Relaxed structures: Pm-3m BaZrO3(100) on P42/m PdS(001)

5 cells of BaZrO3(100) on 2 of PdS(001), with [02-1] along [110]; the film is strained by −2.8% and −2.8% in the plane and +1.6% along its normal. The learned potential PET-MAD placed the film on the substrate, for up to three pairs of terminations. DFT then relaxed up to 6 Å on each side of the interface, with the rest of the substrate held and the rest of the film rigid, and the same atoms of each slab alone.

The interface (25 Ba, 75 O, 56 Pd, 56 S and 25 Zr atoms), relaxed in r2SCAN+rVV10:
237
Lattice="6.4478 6.4478 0 -6.4478 6.4478 0 0 0 56" pbc="T T F"
Pd -2.421 5.807 6.631
Pd -3.042 3.174 7.046
Pd 3.247 3.256 6.991
S -0.838 4.191 7.054
S 2.305 5.372 7.221
S -4.455 5.189 7.349
S 4.331 7.507 7.321
Pd -0.005 0.051 7.449
Pd 0.211 6.353 7.382
S -1.878 7.766 7.501
S 1.319 1.99 7.608
S 1.331 8.425 7.613
S -1.2 10.928 7.606
Pd 0.001 3.245 9.046
Pd 0.03 9.654 9.129
Pd -3.1 4.891 9.226
Pd 3.51 4.945 9.191
Pd 3.013 7.947 9.223
Pd -3.446 8.016 9.247
S -1.254 4.435 10.619
S 1.186 2.03 10.671
S 1.229 8.422 10.697
S -1.199 10.885 10.69
Pd -0.014 6.425 10.829
Pd -6.44 6.451 10.854
S -4.461 5.212 11.014
S 1.987 5.209 10.968
S -1.981 7.683 11.006
S 4.48 7.674 11.003
Pd -1.661 3.022 12.493
Pd 1.661 3.426 12.493
Pd -3.224 6.448 12.493
Pd 3.224 6.448 12.493
Pd -1.661 9.47 12.493
Pd 1.661 9.874 12.493
S -4.464 5.201 14.008
S 1.984 5.201 14.008
S -1.984 7.695 14.008
S 4.464 7.695 14.008
Pd 0 0 14.147
Pd 0 6.448 14.147
S 1.247 1.984 14.286
S -1.247 4.464 14.286
S 1.247 8.431 14.286
S -1.247 10.912 14.286
Pd 0 3.224 15.801
Pd -3.022 4.787 15.801
Pd 3.426 4.787 15.801
Pd -3.426 8.108 15.801
Pd 3.022 8.108 15.801
Pd 0 9.672 15.801
S 1.247 1.984 17.316
S -1.247 4.464 17.316
S 1.247 8.431 17.316
S -1.247 10.912 17.316
Pd 0 0 17.455
Pd 0 6.448 17.455
S -4.464 5.201 17.594
S 1.984 5.201 17.594
S -1.984 7.695 17.594
S 4.464 7.695 17.594
Pd -1.661 3.022 19.109
Pd 1.661 3.426 19.109
Pd -3.224 6.448 19.109
Pd 3.224 6.448 19.109
Pd -1.661 9.47 19.109
Pd 1.661 9.874 19.109
S -4.464 5.201 20.624
S 1.984 5.201 20.624
S -1.984 7.695 20.624
S 4.464 7.695 20.624
Pd 0 0 20.763
Pd 0 6.448 20.763
S 1.247 1.984 20.902
S -1.247 4.464 20.902
S 1.247 8.431 20.902
S -1.247 10.912 20.902
Pd 0 3.224 22.417
Pd -3.022 4.787 22.417
Pd 3.426 4.787 22.417
Pd -3.426 8.108 22.417
Pd 3.022 8.108 22.417
Pd 0 9.672 22.417
S 1.238 1.978 23.911
S -1.256 4.467 23.936
S -1.229 10.911 23.937
Pd -0.011 6.455 24.039
S 1.252 8.441 23.951
Pd -6.442 6.449 24.075
S -4.466 5.191 24.249
S 1.976 5.231 24.159
S -2.003 7.661 24.223
S 4.475 7.715 24.195
Pd 1.5 3.49 25.626
Pd -1.65 3.021 25.742
Pd 3.234 6.449 25.684
Pd -1.459 9.4 25.692
Pd -3.271 6.446 25.777
Pd 1.607 9.904 25.79
S 2.008 5.223 27.204
S 4.408 7.669 27.214
S -4.524 5.21 27.332
S -1.984 7.703 27.27
Pd 0.021 6.434 27.45
Pd 6.372 6.422 27.379
S 1.177 2.08 27.466
S -1.306 4.453 27.595
S 1.211 8.484 27.642
S -1.075 10.721 27.625
Pd 3.266 3.267 27.852
Pd 3.124 8.464 28.878
Pd 0.255 3.506 28.962
Zr 0.157 9.364 30.151
O -1.788 2.208 30.298
O 1.968 3.51 30.326
Zr -2.377 4.287 30.319
O 2.219 9.795 30.308
Zr 1.594 5.602 30.393
O -3.03 6.14 30.442
Zr 5.463 6.712 30.378
Zr -3.641 8.06 30.38
O -0.389 4.782 30.484
O 3.518 6.034 30.454
O 0.804 7.418 30.528
O -1.726 8.771 30.502
O 0.877 0.983 30.566
O -0.291 11.28 30.583
O -2.375 4.185 32.38
Ba 4.151 4.193 32.436
Ba -4.929 5.472 32.446
O 1.572 5.473 32.424
Ba -1.034 6.833 32.422
O 5.363 6.825 32.427
O -3.617 8.125 32.424
Ba 2.805 8.11 32.437
O 0.276 9.359 32.42
Ba 0.236 2.918 32.458
O -0.405 4.862 34.535
Zr 0.247 9.368 34.518
O 0.891 0.972 34.554
O -1.68 2.288 34.57
O 2.16 3.559 34.583
Zr -2.337 4.217 34.566
Zr 1.537 5.502 34.572
O -2.981 6.146 34.555
O 3.465 6.148 34.588
Zr 5.396 6.792 34.568
O 0.886 7.427 34.572
Zr -3.625 8.082 34.571
O -1.691 8.719 34.573
O 2.185 10.011 34.586
O -0.412 11.305 34.556
Ba 0.243 2.924 36.683
O -2.336 4.214 36.683
Ba 4.112 4.214 36.683
Ba -4.915 5.503 36.683
O 1.533 5.503 36.683
Ba -1.046 6.793 36.683
O 5.401 6.793 36.683
O -3.626 8.082 36.683
Ba 2.822 8.082 36.683
O 0.243 9.372 36.683
O 0.888 0.99 38.814
O -1.691 2.279 38.814
O 2.177 3.569 38.814
Zr -2.336 4.214 38.814
O -0.402 4.859 38.814
Zr 1.533 5.503 38.814
O -2.981 6.148 38.814
O 3.467 6.148 38.814
Zr 5.401 6.793 38.814
O 0.888 7.438 38.814
Zr -3.626 8.082 38.814
O -1.691 8.727 38.814
Zr 0.243 9.372 38.814
O 2.177 10.017 38.814
O -0.402 11.306 38.814
Ba 0.243 2.924 40.946
O -2.336 4.214 40.946
Ba 4.112 4.214 40.946
Ba -4.915 5.503 40.946
O 1.533 5.503 40.946
Ba -1.046 6.793 40.946
O 5.401 6.793 40.946
O -3.626 8.082 40.946
Ba 2.822 8.082 40.946
O 0.243 9.372 40.946
O 0.888 0.99 43.078
O -1.691 2.279 43.078
O 2.177 3.569 43.078
Zr -2.336 4.214 43.078
O -0.402 4.859 43.078
Zr 1.533 5.503 43.078
O -2.981 6.148 43.078
O 3.467 6.148 43.078
Zr 5.401 6.793 43.078
O 0.888 7.438 43.078
Zr -3.626 8.082 43.078
O -1.691 8.727 43.078
Zr 0.243 9.372 43.078
O 2.177 10.017 43.078
O -0.402 11.306 43.078
Ba 0.244 2.922 45.181
O -2.336 4.214 45.198
Ba 4.113 4.212 45.181
Ba -4.914 5.502 45.181
O 1.533 5.504 45.198
Ba -1.046 6.791 45.181
O 5.402 6.794 45.198
O -3.626 8.083 45.198
Ba 2.823 8.081 45.181
O 0.243 9.373 45.198
O 0.888 0.982 47.348
O -0.402 4.85 47.348
O 3.467 6.14 47.348
O -1.691 8.719 47.348
O 2.177 10.009 47.348
O -1.701 2.272 47.351
O 2.168 3.562 47.351
Zr -2.336 4.211 47.37
Zr 1.533 5.5 47.37
O -2.99 6.141 47.351
Zr 5.401 6.79 47.37
O 0.878 7.431 47.351
Zr -3.626 8.079 47.37
Zr 0.243 9.369 47.37
O -0.411 11.299 47.351
Ba 0.248 2.924 49.344
Ba 4.116 4.213 49.344
Ba -4.911 5.503 49.344
Ba -1.042 6.792 49.344
Ba 2.827 8.082 49.344
O -2.341 4.21 49.445
O 1.528 5.5 49.445
O 5.397 6.789 49.445
O -3.63 8.079 49.445
O 0.239 9.368 49.445

The strained slab of Pm-3m BaZrO3(100) alone (25 Ba, 75 O and 25 Zr atoms), relaxed in r2SCAN+rVV10:
125
Lattice="6.4478 6.4478 0 -6.4478 6.4478 0 0 0 33.6" pbc="T T F"
O 0.877 1 7.254
O -1.702 2.29 7.261
O 2.167 3.579 7.261
Zr -2.347 4.225 7.302
O -0.412 4.869 7.254
Zr 1.521 5.514 7.302
O -2.992 6.159 7.261
O 3.456 6.158 7.254
Zr 5.39 6.804 7.302
O 0.877 7.448 7.261
Zr -3.637 8.093 7.302
O -1.702 8.737 7.254
Zr 0.232 9.383 7.302
O 2.167 10.027 7.254
O -0.413 11.317 7.261
Ba 0.232 2.935 9.256
O -2.347 4.224 9.319
Ba 4.101 4.225 9.256
Ba -4.927 5.514 9.256
O 1.521 5.514 9.319
Ba -1.058 6.804 9.256
O 5.39 6.803 9.319
O -3.637 8.093 9.319
Ba 2.811 8.094 9.256
O 0.232 9.383 9.319
O 0.877 1 11.461
O -1.703 2.29 11.463
O 2.166 3.58 11.463
Zr -2.348 4.225 11.469
O -0.413 4.869 11.461
Zr 1.521 5.514 11.469
O -2.992 6.159 11.463
O 3.456 6.158 11.461
Zr 5.39 6.804 11.469
O 0.876 7.449 11.463
Zr -3.637 8.094 11.469
O -1.702 8.737 11.461
Zr 0.232 9.383 11.469
O 2.166 10.027 11.461
O -0.413 11.317 11.463
Ba 0.231 2.936 13.582
O -2.348 4.225 13.582
Ba 4.1 4.225 13.582
Ba -4.927 5.515 13.582
O 1.521 5.515 13.582
Ba -1.058 6.804 13.582
O 5.39 6.804 13.582
O -3.637 8.094 13.582
Ba 2.811 8.094 13.582
O 0.231 9.384 13.582
O 0.876 1.002 15.714
O -1.703 2.291 15.714
O 2.166 3.581 15.714
Zr -2.348 4.225 15.714
O -0.413 4.87 15.714
Zr 1.521 5.515 15.714
O -2.993 6.16 15.714
O 3.455 6.16 15.714
Zr 5.39 6.804 15.714
O 0.876 7.449 15.714
Zr -3.637 8.094 15.714
O -1.703 8.739 15.714
Zr 0.231 9.384 15.714
O 2.166 10.028 15.714
O -0.413 11.318 15.714
Ba 0.231 2.936 17.846
O -2.348 4.225 17.846
Ba 4.1 4.225 17.846
Ba -4.927 5.515 17.846
O 1.521 5.515 17.846
Ba -1.058 6.804 17.846
O 5.39 6.804 17.846
O -3.637 8.094 17.846
Ba 2.811 8.094 17.846
O 0.231 9.384 17.846
O 0.876 1.002 19.978
O -1.703 2.291 19.978
O 2.166 3.581 19.978
Zr -2.348 4.225 19.978
O -0.413 4.87 19.978
Zr 1.521 5.515 19.978
O -2.993 6.16 19.978
O 3.455 6.16 19.978
Zr 5.39 6.804 19.978
O 0.876 7.449 19.978
Zr -3.637 8.094 19.978
O -1.703 8.739 19.978
Zr 0.231 9.384 19.978
O 2.166 10.028 19.978
O -0.413 11.318 19.978
Ba 0.232 2.934 22.081
O -2.347 4.226 22.097
Ba 4.101 4.224 22.081
Ba -4.926 5.513 22.081
O 1.521 5.516 22.097
Ba -1.057 6.803 22.081
O 5.39 6.805 22.097
O -3.637 8.095 22.097
Ba 2.811 8.092 22.081
O 0.232 9.384 22.097
O 0.876 0.993 24.248
O -0.413 4.862 24.248
O 3.455 6.152 24.248
O -1.703 8.731 24.248
O 2.166 10.02 24.248
O -1.713 2.284 24.25
O 2.156 3.574 24.25
Zr -2.348 4.222 24.27
Zr 1.521 5.512 24.27
O -3.002 6.153 24.25
Zr 5.39 6.801 24.27
O 0.867 7.442 24.25
Zr -3.637 8.091 24.27
Zr 0.231 9.38 24.27
O -0.423 11.311 24.25
Ba 0.236 2.935 26.244
Ba 4.105 4.225 26.244
Ba -4.922 5.514 26.244
Ba -1.053 6.804 26.244
Ba 2.815 8.094 26.244
O -2.352 4.222 26.345
O 1.517 5.511 26.345
O 5.385 6.801 26.345
O -3.642 8.091 26.345
O 0.227 9.38 26.345

The interface (25 Ba, 75 O, 56 Pd, 56 S and 25 Zr atoms), relaxed in r2SCAN+rVV10:
237
Lattice="6.4478 6.4478 0 -6.4478 6.4478 0 0 0 57.6" pbc="T T F"
Pd -2.421 5.807 7.207
Pd -3.042 3.174 7.621
Pd 3.247 3.256 7.566
S -0.838 4.191 7.629
S 2.305 5.372 7.796
S -4.455 5.189 7.924
S 4.331 7.507 7.896
Pd -0.005 0.051 8.024
Pd 0.211 6.353 7.958
S -1.878 7.766 8.076
S 1.319 1.99 8.183
S 1.331 8.425 8.188
S -1.2 10.928 8.181
Pd 0.001 3.245 9.622
Pd 0.03 9.654 9.704
Pd -3.1 4.891 9.802
Pd 3.51 4.945 9.766
Pd 3.013 7.947 9.798
Pd -3.446 8.016 9.822
S 1.186 2.03 11.247
S -1.254 4.435 11.195
S 1.229 8.422 11.272
S -1.199 10.885 11.265
Pd -0.014 6.425 11.405
Pd -6.44 6.451 11.429
S 1.987 5.209 11.543
S -4.461 5.212 11.59
S -1.981 7.683 11.582
S 4.48 7.674 11.579
Pd -1.661 3.022 13.069
Pd 1.661 3.426 13.069
Pd -3.224 6.448 13.069
Pd 3.224 6.448 13.069
Pd -1.661 9.47 13.069
Pd 1.661 9.874 13.069
S -4.464 5.201 14.584
S 1.984 5.201 14.584
S -1.984 7.695 14.584
S 4.464 7.695 14.584
Pd 0 0 14.723
Pd 0 6.448 14.723
S 1.247 1.984 14.862
S -1.247 4.464 14.862
S 1.247 8.431 14.862
S -1.247 10.912 14.862
Pd 0 3.224 16.377
Pd -3.022 4.787 16.377
Pd 3.426 4.787 16.377
Pd -3.426 8.108 16.377
Pd 3.022 8.108 16.377
Pd 0 9.672 16.377
S 1.247 1.984 17.892
S -1.247 4.464 17.892
S 1.247 8.431 17.892
S -1.247 10.912 17.892
Pd 0 0 18.03
Pd 0 6.448 18.03
S -4.464 5.201 18.169
S 1.984 5.201 18.169
S -1.984 7.695 18.169
S 4.464 7.695 18.169
Pd -1.661 3.022 19.684
Pd 1.661 3.426 19.684
Pd -3.224 6.448 19.684
Pd 3.224 6.448 19.684
Pd -1.661 9.47 19.684
Pd 1.661 9.874 19.684
S -4.464 5.201 21.199
S 1.984 5.201 21.199
S -1.984 7.695 21.199
S 4.464 7.695 21.199
Pd 0 0 21.338
Pd 0 6.448 21.338
S 1.247 1.984 21.477
S -1.247 4.464 21.477
S 1.247 8.431 21.477
S -1.247 10.912 21.477
Pd 0 3.224 22.992
Pd -3.022 4.787 22.992
Pd 3.426 4.787 22.992
Pd -3.426 8.108 22.992
Pd 3.022 8.108 22.992
Pd 0 9.672 22.992
S 1.26 1.988 24.485
S -1.237 4.461 24.504
S 1.224 8.422 24.503
S -1.251 10.905 24.529
Pd -6.445 6.446 24.638
Pd -0.009 6.45 24.635
S -4.467 5.196 24.792
S 1.99 5.238 24.764
S -1.991 7.691 24.817
S 4.459 7.676 24.773
Pd 1.687 3.462 26.237
Pd -1.508 2.959 26.254
Pd -3.181 6.383 26.33
Pd 3.201 6.46 26.304
Pd 1.461 9.897 26.281
Pd -1.615 9.463 26.364
S -4.487 5.134 27.846
S 4.424 7.704 27.832
S 1.291 1.903 27.872
S 2.06 5.181 27.869
S -1.953 7.642 27.853
Pd -0.032 12.791 27.939
Pd 0.093 6.414 28.042
S -1.081 4.287 28.172
S 1.109 8.57 28.22
S -1.393 10.908 28.182
Pd 3.192 9.633 28.496
Pd -3.551 8.225 29.416
Pd 0.163 2.837 29.518
Ba -0.242 9.449 31.182
Ba -1.623 5.612 31.342
O -2.72 8.23 31.261
O -0.507 3.139 31.369
O -4.181 4.26 31.399
Ba 2.378 4.506 31.353
O 4.863 5.601 31.428
O 0.992 6.883 31.392
Ba 3.544 8.145 31.427
Ba -5.548 6.652 31.467
O 1.613 2.337 33.177
Zr -4.158 4.284 33.45
O -3.544 6.253 33.39
Zr 0.958 6.898 33.432
O -0.929 1.085 33.474
Zr -0.281 3.021 33.496
O -2.217 3.67 33.538
O 0.388 4.938 33.516
Zr 4.849 5.585 33.477
O 2.924 6.286 33.502
O -0.985 7.524 33.451
Zr -2.903 8.194 33.455
O 1.635 8.816 33.537
O -2.315 10.128 33.52
O 0.343 11.391 33.529
O -0.237 2.997 35.597
O -4.165 4.336 35.627
Ba 2.279 4.353 35.627
Ba -1.596 5.604 35.606
O 4.851 5.607 35.635
Ba -5.471 6.853 35.63
O 0.961 6.891 35.629
O -2.946 8.17 35.569
Ba 3.545 8.171 35.609
Ba -0.291 9.466 35.6
O -0.951 1.087 37.738
O 1.628 2.376 37.738
Zr -0.307 3.021 37.738
O -2.241 3.666 37.738
Zr -4.175 4.311 37.738
O 0.338 4.956 37.738
Zr 4.852 5.6 37.738
O -3.53 6.245 37.738
O 2.917 6.245 37.738
Zr 0.983 6.89 37.738
O -0.951 7.535 37.738
Zr -2.886 8.18 37.738
O 1.628 8.824 37.738
O -2.241 10.114 37.738
O 0.338 11.403 37.738
O -0.307 3.021 39.87
O -4.175 4.311 39.87
Ba 2.272 4.311 39.87
Ba -1.596 5.6 39.87
O 4.852 5.6 39.87
Ba -5.465 6.89 39.87
O 0.983 6.89 39.87
O -2.886 8.18 39.87
Ba 3.562 8.18 39.87
Ba -0.307 9.469 39.87
O -0.951 1.087 42.002
O 1.628 2.376 42.002
Zr -0.307 3.021 42.002
O -2.241 3.666 42.002
Zr -4.175 4.311 42.002
O 0.338 4.956 42.002
Zr 4.852 5.6 42.002
O -3.53 6.245 42.002
O 2.917 6.245 42.002
Zr 0.983 6.89 42.002
O -0.951 7.535 42.002
Zr -2.886 8.18 42.002
O 1.628 8.824 42.002
O -2.241 10.114 42.002
O 0.338 11.403 42.002
O -0.307 3.021 44.134
O -4.175 4.311 44.134
Ba 2.272 4.311 44.134
Ba -1.596 5.6 44.134
O 4.852 5.6 44.134
Ba -5.465 6.89 44.134
O 0.983 6.89 44.134
O -2.886 8.18 44.134
Ba 3.562 8.18 44.134
Ba -0.307 9.469 44.134
Zr -0.308 3.021 46.246
Zr -4.176 4.311 46.246
Zr 4.851 5.6 46.246
Zr 0.982 6.89 46.246
Zr -2.887 8.179 46.246
O -0.943 1.085 46.251
O 1.63 2.376 46.253
O -2.239 3.666 46.253
O 0.346 4.954 46.251
O -3.523 6.243 46.251
O 2.92 6.245 46.253
O -0.949 7.535 46.253
O 1.636 8.822 46.251
O -2.233 10.112 46.251
O 0.341 11.403 46.253
O -0.305 3.02 48.392
O -4.174 4.31 48.392
Ba 2.27 4.311 48.446
Ba -1.599 5.601 48.446
O 4.853 5.599 48.392
Ba -5.467 6.89 48.446
O 0.984 6.889 48.392
O -2.884 8.178 48.392
Ba 3.56 8.18 48.446
Ba -0.309 9.47 48.446
Zr -0.308 3.021 50.413
Zr -4.177 4.31 50.413
Zr 4.85 5.6 50.413
Zr 0.981 6.889 50.413
Zr -2.887 8.179 50.413
O -0.945 1.083 50.453
O 1.629 2.371 50.46
O -2.239 3.661 50.46
O 0.344 4.952 50.453
O -3.524 6.242 50.453
O 2.919 6.24 50.46
O -0.95 7.53 50.46
O 1.634 8.821 50.453
O -2.235 10.11 50.453
O 0.34 11.398 50.46

The strained slab of Pm-3m BaZrO3(100) alone (25 Ba, 75 O and 25 Zr atoms), relaxed in r2SCAN+rVV10:
125
Lattice="6.4478 6.4478 0 -6.4478 6.4478 0 0 0 33.6" pbc="T T F"
O -0.301 3.03 7.249
O -4.165 4.318 7.25
O 4.859 5.606 7.25
O 0.99 6.896 7.25
O -2.876 8.188 7.25
Ba 2.279 4.322 7.352
Ba -1.589 5.611 7.351
Ba -5.458 6.901 7.353
Ba 3.569 8.191 7.352
Ba -0.301 9.48 7.352
Zr -0.299 3.03 9.329
Zr -4.168 4.32 9.328
Zr 4.859 5.609 9.329
Zr 0.991 6.899 9.328
Zr -2.878 8.188 9.329
O -0.941 1.095 9.353
O 1.635 2.384 9.352
O -2.234 3.673 9.357
O 0.348 4.963 9.355
O -3.523 6.254 9.353
O 2.925 6.254 9.354
O -0.945 7.541 9.355
O 1.635 8.833 9.354
O -2.232 10.122 9.356
O 0.345 11.41 9.353
O -0.298 3.03 11.498
O -4.168 4.32 11.498
Ba 2.28 4.32 11.516
Ba -1.588 5.609 11.516
O 4.86 5.61 11.498
Ba -5.457 6.899 11.517
O 0.991 6.899 11.498
O -2.879 8.188 11.498
Ba 3.57 8.188 11.516
Ba -0.299 9.478 11.515
O -0.943 1.096 13.624
O 1.636 2.385 13.624
Zr -0.299 3.03 13.624
O -2.233 3.675 13.624
Zr -4.167 4.32 13.624
O 0.346 4.965 13.624
Zr 4.86 5.609 13.624
O -3.522 6.254 13.624
O 2.925 6.254 13.624
Zr 0.991 6.899 13.624
O -0.943 7.544 13.624
Zr -2.878 8.189 13.624
O 1.636 8.833 13.624
O -2.233 10.123 13.624
O 0.346 11.412 13.624
O -0.299 3.03 15.756
O -4.167 4.32 15.756
Ba 2.28 4.32 15.756
Ba -1.588 5.609 15.756
O 4.86 5.609 15.756
Ba -5.457 6.899 15.756
O 0.991 6.899 15.756
O -2.878 8.189 15.756
Ba 3.57 8.189 15.756
Ba -0.299 9.478 15.756
O -0.943 1.096 17.888
O 1.636 2.385 17.888
Zr -0.299 3.03 17.888
O -2.233 3.675 17.888
Zr -4.167 4.32 17.888
O 0.346 4.965 17.888
Zr 4.86 5.609 17.888
O -3.522 6.254 17.888
O 2.925 6.254 17.888
Zr 0.991 6.899 17.888
O -0.943 7.544 17.888
Zr -2.878 8.189 17.888
O 1.636 8.833 17.888
O -2.233 10.123 17.888
O 0.346 11.412 17.888
O -0.299 3.03 20.019
O -4.167 4.32 20.019
Ba 2.28 4.32 20.019
Ba -1.588 5.609 20.019
O 4.86 5.609 20.019
Ba -5.457 6.899 20.019
O 0.991 6.899 20.019
O -2.878 8.189 20.019
Ba 3.57 8.189 20.019
Ba -0.299 9.478 20.019
O -0.936 1.094 22.137
O 1.638 2.385 22.139
Zr -0.3 3.03 22.132
O -2.231 3.675 22.139
Zr -4.168 4.32 22.132
O 0.354 4.963 22.137
Zr 4.859 5.609 22.132
O -3.515 6.252 22.137
O 2.928 6.254 22.139
Zr 0.99 6.899 22.132
O -0.941 7.544 22.139
Zr -2.879 8.188 22.132
O 1.644 8.832 22.137
O -2.225 10.121 22.137
O 0.349 11.412 22.139
O -0.297 3.029 24.277
O -4.166 4.319 24.277
Ba 2.278 4.32 24.331
Ba -1.591 5.61 24.331
O 4.861 5.608 24.277
Ba -5.459 6.899 24.331
O 0.992 6.898 24.277
O -2.876 8.187 24.277
Ba 3.568 8.189 24.331
Ba -0.301 9.479 24.331
O -0.937 1.092 26.339
O 1.637 2.38 26.346
Zr -0.3 3.03 26.299
O -2.231 3.67 26.346
Zr -4.169 4.319 26.299
O 0.352 4.961 26.339
Zr 4.858 5.609 26.299
O 2.927 6.249 26.346
O -3.516 6.251 26.339
Zr 0.989 6.899 26.299
O -0.942 7.539 26.346
Zr -2.879 8.188 26.299
O 1.642 8.83 26.339
O -2.227 10.119 26.339
O 0.348 11.407 26.346
